Relaxed structures from a DFT study of an O vacancy near the interface of monoclinic HfO2(001) on amorphous SiO2

They can include metastable forms and reference structures, such as a clean host or a free molecule. Learned potentials proposed many of the starting structures, and made any amorphous part.

A reaction's end (FHHf50O177Si39), relaxed in r2SCAN:
268
Lattice="11.4649 0 0 0.1224 11.5557 0 0 0 26.6217" pbc="T T T"
O 10.498 1.827 0.115
O 0.505 4.082 0.07
O 2.877 8.646 0.08
O 7.933 8.808 0.087
O 3.446 11.329 0.073
O 1.168 6.737 0.217
O 6.19 4.17 0.307
O 2.784 2.305 0.503
O 9.63 5.333 0.492
O 0.59 9.32 0.502
O 7.46 0.25 0.626
Hf 5.689 11.402 0.671
O 5.451 7.022 0.756
Hf 3.541 6.792 0.969
Hf 9.996 9.025 0.969
Hf 0.788 2.248 1.226
Hf 7.787 4.501 1.255
Hf 9.13 0.791 1.406
Hf 4.748 3.204 1.38
Hf 2.413 10.11 1.537
Hf 0.131 5.595 1.585
Hf 6.826 7.992 1.671
O 1.198 0.325 1.766
O 8.329 2.696 1.816
O 3.631 4.908 1.756
O 5.868 9.738 1.885
O 10.636 7.369 2
O 5.488 1.464 2.364
O 10.143 10.701 2.401
O 0.924 3.79 2.549
O 7.758 6.183 2.467
O 3.3 8.375 2.563
O 10.829 1.764 2.746
O 8.619 8.688 2.718
O 6.31 4.036 2.83
O 1.693 6.289 2.816
O 3.87 10.987 2.763
O 3.557 2.871 3.222
O 10.322 5.131 3.221
O 8.154 0.576 3.288
O 1.259 9.755 3.265
O 5.896 7.599 3.495
Hf 0.234 0.023 3.654
Hf 7.164 2.315 3.692
Hf 2.641 4.637 3.696
Hf 9.507 6.997 3.712
Hf 4.854 9.377 3.741
Hf 3.993 1.075 4.02
Hf 1.789 7.956 4.127
Hf 8.687 10.322 4.098
Hf 10.877 3.375 4.158
Hf 6.334 5.711 4.176
O 1.956 0.814 4.404
O 8.873 3.062 4.514
O 4.338 5.413 4.482
O 6.672 10.054 4.458
O 11.243 7.579 4.566
O 5.884 1.343 5.036
O 10.569 10.58 5.048
O 1.329 3.668 5.1
O 8.24 5.96 5.118
O 3.666 8.28 5.153
O 11.171 1.501 5.336
O 4.393 10.758 5.338
O 6.623 3.815 5.394
O 2.084 6.114 5.42
O 8.971 8.42 5.373
O 3.618 2.087 5.897
O 1.383 9.012 5.912
O 8.302 11.338 5.923
O 10.521 4.424 5.959
O 5.979 6.633 6.052
Hf 1.614 1.779 6.282
Hf 10.874 8.658 6.343
Hf 6.302 11.002 6.291
Hf 8.502 4.096 6.353
Hf 3.949 6.4 6.38
Hf 9.926 0.454 6.709
Hf 5.336 2.788 6.715
Hf 3.13 9.691 6.735
Hf 0.794 5.106 6.789
Hf 7.724 7.382 6.79
O 2.168 11.489 7.039
O 9.004 2.28 7.139
O 4.399 4.58 7.148
O 6.754 9.17 7.107
O 11.348 6.903 7.244
O 10.91 10.319 7.648
O 6.241 1.094 7.657
O 1.679 3.399 7.708
O 8.602 5.699 7.77
O 4.033 8.006 7.759
O 0.129 1.337 7.939
O 4.812 10.568 7.921
O 7.047 3.672 8.004
O 9.379 8.239 8.038
O 2.475 5.966 8.052
O 8.846 0.122 8.517
O 4.301 2.478 8.537
O 2.026 9.339 8.495
O 11.181 4.759 8.63
O 6.688 7.077 8.682
Hf 7.951 1.923 8.913
Hf 5.7 8.857 8.937
Hf 1.122 11.16 8.872
Hf 3.362 4.264 8.983
Hf 10.262 6.57 9.085
Hf 4.751 0.647 9.279
Hf 0.196 2.943 9.367
Hf 7.132 5.256 9.439
Hf 9.414 9.877 9.361
Hf 2.514 7.611 9.459
O 2.756 0.278 9.669
O 7.433 9.557 9.758
O 9.674 2.479 9.888
O 5.127 4.938 9.89
O 0.553 7.165 9.942
O 11.29 10.173 10.214
O 6.63 0.898 10.258
O 2.06 3.231 10.294
O 8.995 5.423 10.393
O 4.454 7.795 10.376
O 0.506 1.038 10.503
O 7.369 3.351 10.542
O 5.187 10.299 10.492
O 2.862 5.668 10.653
O 9.716 7.978 10.745
O 4.365 1.693 11.062
O 2.133 8.938 11.095
O 9.01 11.047 11.124
O 11.298 3.919 11.267
Hf 2.363 1.282 11.5
O 6.745 6.204 11.543
Hf 9.258 3.7 11.596
Hf 7.114 10.527 11.605
Hf 4.737 5.994 11.655
Hf 0.116 8.367 11.715
Hf 10.663 0.085 11.823
Hf 6.167 2.271 11.799
Hf 3.887 9.554 11.861
Hf 1.595 4.665 12.038
O 3.079 11.222 12.383
O 5.039 3.916 12.545
Hf 8.413 7.099 12.465
O 7.632 8.869 12.46
O 1.47 7.01 12.579
O 11.028 9.972 12.737
O 9.674 1.723 12.827
O 2.58 2.978 12.828
O 7.242 0.755 12.881
O 0.82 0.88 13.037
O 4.055 7.813 12.964
O 7.65 3.161 13.05
O 9.419 5.016 13.093
O 5.513 10.561 13.054
O 10.477 7.188 13.236
O 3.304 5.524 13.297
O 4.762 1.617 13.62
Si 4.018 3.132 13.57
Si 2.74 7.032 13.578
Si 8.274 1.793 13.665
O 0.532 4.893 13.659
Si 10.64 5.681 13.953
Si 5.057 0.065 14.229
O 7.975 6.877 14.416
O 1.471 10.125 14.352
Si 0.896 0.139 14.457
H 9.668 10.098 14.94
O 2.352 7.687 15.009
F 10.9 0.315 15.051
O 3.852 3.541 15.08
O 4.031 10.914 15.102
O 8.19 1.787 15.29
O 6.161 0.322 15.363
O 10.488 5.478 15.55
Si 1.55 9.006 15.532
O 1.846 0.748 15.622
O 11.519 8.614 15.93
Si 7.984 7.141 15.996
Si 10.101 9.399 16.138
Si 6.87 1.467 16.237
Si 3.01 11.234 16.302
O 5.958 2.811 16.462
Si 4.55 3.65 16.522
O 6.513 7.565 16.48
O 8.965 8.333 16.474
O 2.32 9.817 16.722
O 4.637 5.241 16.791
O 8.489 5.93 16.988
Si 10.058 5.537 17.109
O 10.287 10.382 17.411
O 3.553 0.396 17.572
O 3.503 3.036 17.582
O 7.163 0.792 17.675
O 4.341 7.801 17.683
O 11.133 6.572 17.787
Si 5.905 8.284 17.78
O 6.306 9.85 17.756
O 2.341 6.069 17.909
Si 3.948 6.227 17.895
O 10.144 4.245 18.122
Si 3.105 1.72 18.413
Si 7.005 11.041 18.626
O 1.524 1.65 18.723
Si 0.971 6.353 18.735
Si 10.06 10.579 18.993
O 6.447 7.696 19.204
O 4.658 5.745 19.277
O 8.453 10.653 19.261
O 10.741 0.354 19.425
O 1.231 7.659 19.625
O 3.987 1.739 19.749
Si 10.715 4.22 19.668
O 0.617 5.095 19.691
O 5.928 11.331 19.797
Si 0.417 1.389 19.89
O 10.716 9.376 19.868
Si 5.932 6.405 20.03
O 11.084 2.75 20.183
O 7.171 5.389 20.224
O 1.818 10.042 20.443
Si 0.67 8.885 20.481
Si 4.838 0.726 20.67
O 9.655 4.832 20.733
O 1.219 0.898 21.225
Si 8.21 4.997 21.41
O 5.86 1.629 21.523
O 5.367 6.777 21.506
O 3.837 11.444 21.523
Si 2.236 11.135 21.579
O 5.159 4.125 21.997
O 0.477 8.461 22.04
O 7.701 3.579 22.068
Si 6.226 2.953 22.352
O 8.218 6.193 22.538
Si 4.992 5.636 22.585
O 1.77 10.515 23.023
O 3.514 5.778 23.151
Si 0.743 9.286 23.405
O 6.008 5.782 23.837
O 6.079 2.451 23.896
Si 7.39 6.591 23.899
O 10.799 9.817 23.967
O 7.091 8.149 24.21
O 10.109 0.696 24.334
O 11.168 2.996 24.432
O 1.742 4.551 24.41
O 8.285 10.378 24.485
O 3.547 1.437 24.585
Si 3.222 5.129 24.61
O 1.321 8.345 24.585
O 10.783 5.545 24.749
Si 9.805 10.755 24.803
Si 4.838 2.417 24.908
O 4.195 3.885 24.993
Si 0.328 4.343 25.077
Si 11.074 1.609 25.207
O 8.206 6.026 25.18
Si 7.266 9.381 25.27
O 1.125 1.085 25.643
O 3.425 6.203 25.737
Si 9.708 6.239 25.734
O 5.947 10.186 25.709
Si 2.756 1.102 25.965
O 10.153 7.749 25.988
Si 1.375 8.212 26.189
O 5.245 1.82 26.378
O 9.963 10.765 26.423

A reaction's end (FHHf50O177Si39), relaxed in r2SCAN:
268
Lattice="11.4649 0 0 0.1224 11.5557 0 0 0 26.6217" pbc="T T T"
O 0.538 4.09 0.049
O 10.488 1.851 0.104
O 2.874 8.649 0.079
O 7.939 8.857 0.127
O 3.445 11.326 0.088
O 1.168 6.738 0.197
O 6.135 4.171 0.292
O 2.775 2.301 0.508
O 9.652 5.3 0.549
O 0.584 9.316 0.498
O 7.449 0.267 0.619
Hf 5.675 11.418 0.686
O 5.458 7.025 0.763
Hf 3.545 6.791 0.949
Hf 9.996 9.027 0.983
Hf 0.777 2.242 1.222
Hf 7.744 4.507 1.232
Hf 9.12 0.799 1.403
Hf 4.716 3.202 1.377
Hf 2.401 10.103 1.546
Hf 0.134 5.593 1.585
O 3.601 4.907 1.745
Hf 6.822 8.003 1.688
O 1.186 0.32 1.774
O 8.301 2.702 1.8
O 5.852 9.744 1.893
O 10.635 7.368 2.01
O 5.467 1.457 2.352
O 10.127 10.7 2.404
O 0.912 3.783 2.541
O 7.747 6.176 2.464
O 3.288 8.366 2.563
O 10.812 1.757 2.743
O 8.615 8.679 2.738
O 6.29 4.037 2.814
O 1.677 6.287 2.822
O 3.849 10.976 2.779
O 3.544 2.866 3.232
O 10.336 5.131 3.243
O 8.139 0.571 3.287
O 1.24 9.743 3.271
O 5.889 7.596 3.505
Hf 0.21 0.012 3.658
Hf 7.14 2.311 3.68
Hf 2.62 4.632 3.699
Hf 9.497 6.981 3.722
Hf 4.832 9.364 3.751
Hf 3.97 1.065 4.026
Hf 1.769 7.943 4.133
Hf 8.669 10.316 4.106
Hf 10.86 3.364 4.157
Hf 6.319 5.7 4.175
O 1.933 0.796 4.407
O 8.853 3.052 4.5
O 4.32 5.416 4.467
O 6.655 10.041 4.46
O 11.226 7.566 4.58
O 5.863 1.328 5.024
O 1.309 3.647 5.097
O 8.221 5.941 5.12
O 10.552 10.56 5.06
O 3.645 8.259 5.162
O 11.148 1.478 5.348
O 6.597 3.794 5.373
O 2.06 6.091 5.416
O 8.953 8.398 5.399
O 4.371 10.732 5.357
O 3.59 2.042 5.904
O 1.363 8.978 5.931
O 8.282 11.307 5.938
O 10.496 4.394 5.965
O 5.96 6.599 6.066
Hf 1.591 1.737 6.29
Hf 8.476 4.065 6.343
Hf 6.281 10.963 6.3
Hf 3.926 6.373 6.38
Hf 10.853 8.63 6.363
Hf 9.908 0.421 6.725
Hf 5.316 2.756 6.703
Hf 0.772 5.075 6.784
Hf 7.7 7.36 6.806
Hf 3.106 9.658 6.756
O 2.124 11.443 7.044
O 8.972 2.241 7.125
O 4.344 4.533 7.111
O 6.722 9.14 7.12
O 11.324 6.874 7.26
O 6.208 1.052 7.64
O 1.64 3.36 7.7
O 10.884 10.278 7.675
O 8.576 5.659 7.775
O 4.004 7.963 7.778
O 4.778 10.519 7.948
O 0.098 1.288 7.968
O 7.009 3.633 7.971
O 2.437 5.929 8.041
O 9.352 8.199 8.082
O 8.838 0.089 8.546
O 4.285 2.44 8.532
O 2 9.303 8.528
O 11.152 4.725 8.627
O 6.679 7.062 8.703
Hf 7.902 1.88 8.896
Hf 1.08 11.109 8.898
Hf 3.318 4.215 8.959
Hf 5.677 8.831 8.978
Hf 10.245 6.531 9.096
Hf 4.709 0.599 9.274
Hf 0.152 2.906 9.363
Hf 7.106 5.216 9.417
Hf 9.374 9.846 9.403
Hf 2.499 7.556 9.468
O 2.692 0.282 9.644
O 5.093 4.918 9.808
O 7.389 9.576 9.762
O 9.633 2.438 9.868
O 0.525 7.107 9.986
O 6.579 0.865 10.223
O 2.012 3.193 10.282
O 11.266 10.141 10.278
O 8.972 5.419 10.411
O 4.431 7.752 10.398
O 7.345 3.318 10.5
O 0.455 1.028 10.588
O 2.834 5.608 10.625
O 5.131 10.244 10.564
O 9.709 7.941 10.818
O 4.293 1.625 11.043
O 2.118 8.809 11.138
O 11.234 3.875 11.246
O 8.971 10.913 11.196
Hf 2.334 1.215 11.517
O 6.728 6.046 11.498
Hf 9.195 3.634 11.58
Hf 4.722 5.921 11.602
Hf 6.096 2.243 11.747
Hf 7.072 10.427 11.713
Hf 10.622 0.053 11.849
Hf 0.156 8.251 11.789
Hf 3.857 9.449 11.947
Hf 1.529 4.59 12.001
Hf 8.415 6.98 12.35
O 7.343 8.608 12.299
O 2.939 11.114 12.306
O 4.994 3.901 12.417
O 1.492 6.827 12.597
O 7.102 0.771 12.803
O 9.578 1.687 12.762
O 2.508 2.893 12.823
O 11.088 9.899 12.862
O 7.582 3.133 13.028
O 4.027 7.631 13.002
O 9.366 4.958 13.074
O 5.386 10.538 13.146
O 10.523 7.08 13.236
O 0.535 0.505 13.297
O 3.296 5.295 13.254
O 4.777 1.704 13.545
Si 3.958 3.218 13.508
Si 8.178 1.736 13.608
Si 2.753 6.789 13.611
O 0.478 4.748 13.655
F 8.43 10.531 13.809
Si 10.602 5.562 13.956
Si 4.934 0.166 14.215
O 1.672 9.464 14.164
Si 0.556 10.777 14.332
O 8.102 6.904 14.362
H 8.678 9.812 14.469
O 3.874 3.539 15.048
O 3.696 11.384 14.956
O 2.414 7.168 15.145
O 8.149 1.659 15.228
O 6.022 0.271 15.397
O 9.175 8.997 15.483
O 10.398 5.305 15.551
Si 1.785 8.609 15.564
O 1.281 11.494 15.729
Si 8.317 7.591 15.782
Si 10.624 9.722 15.918
O 0.275 8.519 16.143
Si 6.848 1.385 16.21
Si 2.755 11.083 16.219
O 5.998 2.758 16.418
O 6.885 7.91 16.43
Si 4.599 3.583 16.473
O 2.745 9.473 16.544
O 4.81 5.15 16.775
O 9.1 6.848 17.011
Si 10.295 5.758 17.101
O 10.308 10.389 17.356
O 3.201 0.313 17.502
O 3.526 2.963 17.494
O 0.224 6.413 17.574
O 4.641 7.681 17.63
O 7.2 0.787 17.667
Si 6.127 8.331 17.779
O 6.293 9.926 17.847
Si 4.26 6.132 17.939
O 2.689 5.957 18.176
Si 3.029 1.687 18.333
O 10.019 4.624 18.27
O 1.476 1.833 18.721
Si 7.061 11.082 18.679
Si 1.25 6.282 18.805
Si 10.123 10.577 18.944
O 6.694 7.735 19.194
O 5.058 5.663 19.262
O 8.523 10.656 19.25
O 10.783 0.356 19.386
O 3.989 1.645 19.615
O 1.342 7.648 19.645
Si 10.723 4.342 19.743
O 0.697 5.095 19.756
O 10.797 9.353 19.776
Si 0.382 1.466 19.858
O 6.031 11.38 19.887
O 10.963 2.79 20.086
Si 6.194 6.47 20.07
O 7.443 5.508 20.352
O 1.847 10.084 20.426
Si 0.735 8.89 20.452
Si 4.841 0.763 20.653
O 9.833 4.882 20.987
O 1.203 0.961 21.182
O 5.809 1.745 21.483
O 5.493 6.856 21.493
O 3.829 11.514 21.527
Si 8.356 5.027 21.594
Si 2.224 11.2 21.558
O 5.227 4.226 21.966
O 0.497 8.497 22.014
O 7.747 3.601 22.144
Si 6.237 3.018 22.354
Si 5.04 5.724 22.562
O 8.314 6.18 22.756
O 1.739 10.576 22.998
O 3.544 5.854 23.096
Si 0.739 9.324 23.386
O 6.044 2.485 23.882
O 5.992 5.828 23.868
Si 7.384 6.595 24.035
O 10.784 9.825 23.954
O 10.117 0.709 24.332
O 1.691 4.718 24.349
O 7.11 8.16 24.285
O 11.247 2.987 24.411
Si 3.21 5.193 24.549
O 8.28 10.407 24.502
O 3.519 1.43 24.579
O 1.323 8.387 24.573
O 10.681 5.494 24.764
Si 9.807 10.77 24.806
Si 4.795 2.436 24.886
O 4.117 3.893 24.914
Si 0.326 4.368 25.062
Si 11.088 1.617 25.205
Si 7.272 9.419 25.309
O 8.117 6.015 25.37
O 1.119 1.064 25.669
O 3.455 6.23 25.706
O 5.938 10.206 25.722
Si 9.675 6.212 25.799
Si 2.754 1.094 25.973
O 10.125 7.726 26.009
Si 1.376 8.219 26.177
O 5.208 1.838 26.357
O 9.973 10.774 26.425

A reaction's end (FHHf50O177Si39), relaxed in r2SCAN:
268
Lattice="11.4649 0 0 0.1224 11.5557 0 0 0 26.6217" pbc="T T T"
O 0.534 4.091 0.048
O 10.485 1.853 0.104
O 2.871 8.65 0.075
O 7.936 8.857 0.124
O 3.44 11.327 0.086
O 1.163 6.742 0.194
O 6.136 4.171 0.295
O 2.771 2.301 0.509
O 9.649 5.303 0.546
O 0.582 9.319 0.494
O 7.446 0.27 0.621
Hf 5.672 11.418 0.682
O 5.453 7.026 0.762
Hf 3.54 6.792 0.947
Hf 9.993 9.029 0.978
Hf 0.773 2.244 1.22
Hf 7.745 4.507 1.232
Hf 9.118 0.8 1.401
Hf 4.714 3.202 1.376
Hf 2.397 10.105 1.54
Hf 0.132 5.595 1.581
O 3.6 4.908 1.745
Hf 6.82 8.003 1.683
O 1.181 0.322 1.773
O 8.301 2.704 1.804
O 5.851 9.745 1.891
O 10.634 7.37 2.009
O 5.466 1.46 2.356
O 10.126 10.702 2.405
O 0.91 3.785 2.54
O 7.745 6.178 2.462
O 3.285 8.37 2.56
O 10.81 1.76 2.743
O 8.613 8.681 2.736
O 6.29 4.038 2.817
O 1.677 6.289 2.818
O 3.848 10.979 2.775
O 3.542 2.867 3.233
O 10.332 5.132 3.24
O 8.138 0.572 3.287
O 1.238 9.745 3.27
O 5.888 7.597 3.502
Hf 0.208 0.014 3.656
Hf 7.14 2.311 3.681
Hf 2.618 4.633 3.695
Hf 9.496 6.983 3.717
Hf 4.831 9.366 3.745
Hf 3.97 1.066 4.025
Hf 1.767 7.945 4.128
Hf 8.668 10.317 4.104
Hf 10.858 3.366 4.155
Hf 6.318 5.703 4.171
O 1.932 0.802 4.404
O 8.852 3.051 4.506
O 4.319 5.413 4.468
O 6.654 10.044 4.458
O 11.225 7.565 4.578
O 5.864 1.328 5.03
O 1.308 3.647 5.097
O 8.22 5.941 5.118
O 10.55 10.561 5.059
O 3.643 8.261 5.156
O 11.145 1.478 5.346
O 4.369 10.735 5.35
O 6.598 3.795 5.381
O 2.06 6.091 5.413
O 8.952 8.4 5.394
O 3.593 2.045 5.91
O 1.361 8.979 5.928
O 8.281 11.311 5.939
O 10.496 4.396 5.965
O 5.957 6.603 6.059
Hf 1.589 1.743 6.286
Hf 8.478 4.066 6.346
Hf 6.28 10.969 6.296
Hf 3.925 6.372 6.374
Hf 10.852 8.631 6.359
Hf 9.907 0.421 6.725
Hf 5.318 2.759 6.709
Hf 3.104 9.661 6.746
Hf 0.772 5.078 6.783
Hf 7.699 7.359 6.797
O 2.121 11.445 7.035
O 8.976 2.244 7.138
O 4.352 4.539 7.118
O 6.718 9.139 7.111
O 11.325 6.876 7.26
O 6.213 1.056 7.654
O 1.645 3.365 7.702
O 10.885 10.279 7.672
O 8.576 5.664 7.77
O 4.003 7.966 7.77
O 4.778 10.528 7.935
O 0.098 1.295 7.96
O 7.018 3.636 7.986
O 2.438 5.933 8.039
O 9.351 8.201 8.075
O 4.292 2.448 8.542
O 2.006 9.307 8.524
O 8.835 0.085 8.551
O 11.153 4.728 8.625
O 6.67 7.054 8.691
Hf 7.911 1.882 8.907
Hf 1.087 11.116 8.886
Hf 3.324 4.224 8.964
Hf 5.663 8.821 8.953
Hf 10.241 6.531 9.096
Hf 4.71 0.605 9.272
Hf 0.158 2.911 9.361
Hf 7.114 5.22 9.422
Hf 9.38 9.835 9.404
Hf 2.491 7.556 9.467
O 2.702 0.293 9.632
O 5.103 4.923 9.823
O 7.386 9.546 9.753
O 9.637 2.424 9.888
O 0.521 7.113 9.984
O 6.594 0.844 10.25
O 2.02 3.196 10.283
O 11.269 10.153 10.266
O 8.975 5.396 10.392
O 4.424 7.752 10.394
O 7.336 3.31 10.527
O 5.115 10.236 10.532
O 0.472 1.037 10.56
O 2.836 5.611 10.621
O 9.71 7.951 10.803
O 4.316 1.613 11.057
O 2.105 8.819 11.13
O 11.24 3.876 11.246
O 8.967 10.915 11.201
Hf 2.34 1.222 11.511
O 6.734 6.127 11.517
Hf 9.202 3.65 11.592
Hf 4.729 5.922 11.606
Hf 7.036 10.46 11.633
Hf 10.622 0.085 11.809
Hf 6.124 2.204 11.787
Hf 0.145 8.262 11.784
Hf 3.844 9.451 11.934
Hf 1.536 4.593 12.008
O 2.939 11.118 12.293
O 5.017 3.884 12.421
Hf 8.412 7.044 12.418
O 7.473 8.758 12.414
O 1.489 6.831 12.578
O 9.608 1.694 12.78
O 2.529 2.889 12.825
O 11.04 9.926 12.844
O 7.193 0.678 12.872
O 4.019 7.651 13.001
O 7.588 3.096 13.055
O 9.364 4.969 13.083
O 5.387 10.548 13.105
O 0.544 0.503 13.25
O 3.307 5.311 13.243
O 10.52 7.093 13.228
Si 3.982 3.198 13.51
O 4.806 1.683 13.561
Si 8.22 1.723 13.645
O 0.477 4.763 13.647
Si 2.746 6.799 13.601
Si 10.603 5.577 13.966
O 1.633 9.476 14.137
Si 4.947 0.135 14.22
Si 0.505 10.772 14.283
O 8.096 6.913 14.386
O 3.703 11.324 14.935
O 3.891 3.542 15.042
O 2.377 7.178 15.125
O 8.162 1.614 15.255
O 6.027 0.238 15.406
Si 1.713 8.606 15.536
O 9.104 9.054 15.521
O 10.417 5.36 15.557
O 1.279 11.547 15.677
Si 8.297 7.658 15.793
Si 10.536 9.741 15.873
H 0.225 1.317 16.13
O 0.193 8.519 16.065
Si 6.851 1.356 16.227
Si 2.737 11.072 16.192
F 11.081 2.017 16.313
O 6.001 2.733 16.407
O 6.838 7.905 16.422
Si 4.608 3.571 16.476
O 2.655 9.474 16.532
O 4.814 5.135 16.789
O 9.061 6.866 17.014
Si 10.274 5.802 17.11
O 10.369 10.451 17.325
O 3.193 0.302 17.465
O 3.529 2.943 17.485
O 0.192 6.477 17.605
O 4.606 7.673 17.635
O 7.176 0.769 17.691
Si 6.095 8.321 17.776
Si 4.237 6.121 17.941
O 6.254 9.918 17.864
O 2.664 5.934 18.15
Si 3.043 1.663 18.324
O 10.007 4.657 18.269
O 1.499 1.796 18.737
Si 7.063 11.049 18.691
Si 1.242 6.294 18.808
Si 10.145 10.574 18.912
O 6.67 7.722 19.187
O 8.54 10.609 19.21
O 5.023 5.66 19.276
O 10.778 0.345 19.423
O 4.035 1.596 19.577
Si 10.716 4.348 19.728
O 1.393 7.646 19.666
O 10.828 9.335 19.721
O 0.687 5.106 19.755
Si 0.381 1.464 19.86
O 6.072 11.343 19.935
O 10.971 2.796 20.063
Si 6.175 6.461 20.067
O 7.424 5.498 20.348
Si 0.752 8.896 20.437
O 1.853 10.098 20.425
Si 4.863 0.741 20.655
O 9.823 4.873 20.981
O 1.201 0.973 21.197
O 5.809 1.746 21.48
O 5.489 6.854 21.497
O 3.832 11.522 21.533
Si 8.348 5.024 21.585
Si 2.224 11.212 21.561
O 5.218 4.222 21.973
O 0.487 8.517 22.002
O 7.742 3.602 22.149
Si 6.234 3.016 22.354
Si 5.035 5.722 22.563
O 8.307 6.181 22.747
O 1.742 10.581 23.001
O 3.54 5.853 23.1
Si 0.737 9.331 23.379
O 6.039 2.481 23.883
O 5.989 5.827 23.871
Si 7.381 6.594 24.027
O 10.785 9.83 23.958
O 10.109 0.713 24.333
O 7.107 8.16 24.282
O 11.24 2.99 24.411
O 1.691 4.713 24.35
O 8.277 10.408 24.501
O 3.515 1.431 24.58
Si 3.208 5.19 24.55
O 1.319 8.388 24.566
O 10.682 5.498 24.762
Si 9.804 10.772 24.805
Si 4.792 2.435 24.886
O 4.116 3.893 24.922
Si 0.323 4.369 25.06
Si 11.082 1.619 25.204
Si 7.269 9.418 25.305
O 8.116 6.017 25.364
O 1.114 1.067 25.669
O 3.449 6.229 25.708
O 5.936 10.206 25.721
Si 9.673 6.215 25.794
Si 2.748 1.095 25.971
O 10.122 7.728 26.009
Si 1.372 8.221 26.17
O 5.205 1.837 26.359
O 9.967 10.778 26.426
